Relaxed surfaces of ZnMnSn2O6 (R3)

Miller indices refer to the conventional cell with roughly a = 5.4 Å, c = 14.5 Å. A slab's termination, or an adsorbate's site, needn't be the most stable one. Unless it was free, the lattice is the bulk crystal's, which may come from another functional.

A (0001) slab (6 Mn, 36 O, 12 Sn and 6 Zn atoms), relaxed in r2SCAN with the first 20 atoms held:
60
Lattice="5.3355 0 0 -0.0003 9.241 0 0 0 27.6539" pbc="T T F"
Zn 2.668 1.54 11.891
Zn 0 6.161 11.891
O 4.549 1.659 12.671
O 1.626 3.109 12.671
O 4.499 4.474 12.671
O 1.881 6.279 12.671
O 4.294 7.73 12.671
O 1.831 9.094 12.671
Sn 0.001 0 13.588
Sn 2.668 4.621 13.588
Sn 0.001 3.081 14.048
Sn 2.668 7.701 14.048
O 0.728 1.419 14.968
O 3.534 3.281 14.968
O 1.076 4.541 14.968
O 3.396 6.04 14.968
O 0.866 7.902 14.968
O 3.743 9.161 14.968
Mn 2.668 1.541 15.763
Mn 0 6.161 15.763
Zn 0 3.08 7.733
Zn 2.667 7.701 7.733
O 1.681 0.056 7.916
O 4.446 1.427 7.916
O 1.876 3.137 7.916
O 4.348 4.677 7.916
O 1.778 6.048 7.916
O 4.543 7.757 7.916
Sn 2.668 1.54 8.888
Sn 0 6.161 8.888
Sn 0 0 9.146
Sn 2.668 4.62 9.146
O 3.563 0.177 10.197
O 1.039 1.447 10.197
O 3.401 2.997 10.197
O 0.895 4.797 10.197
O 3.707 6.067 10.197
O 0.733 7.618 10.197
Mn 0 3.08 11.013
Mn 2.668 7.701 11.013
Zn 0 0.001 16.621
Zn 2.668 4.621 16.621
O 1.874 0.084 17.444
O 4.328 1.582 17.445
O 1.803 2.958 17.444
O 4.542 4.705 17.444
O 1.66 6.203 17.445
O 4.47 7.578 17.444
Sn 0.001 3.082 18.469
Sn 2.668 7.702 18.469
Sn 2.668 1.542 18.741
Sn 0.001 6.163 18.741
O 0.916 1.702 19.728
O 3.683 2.981 19.727
O 0.74 4.565 19.727
O 3.583 6.323 19.728
O 1.015 7.601 19.727
O 3.407 9.185 19.727
Mn 0.001 0.003 20.084
Mn 2.668 4.623 20.084
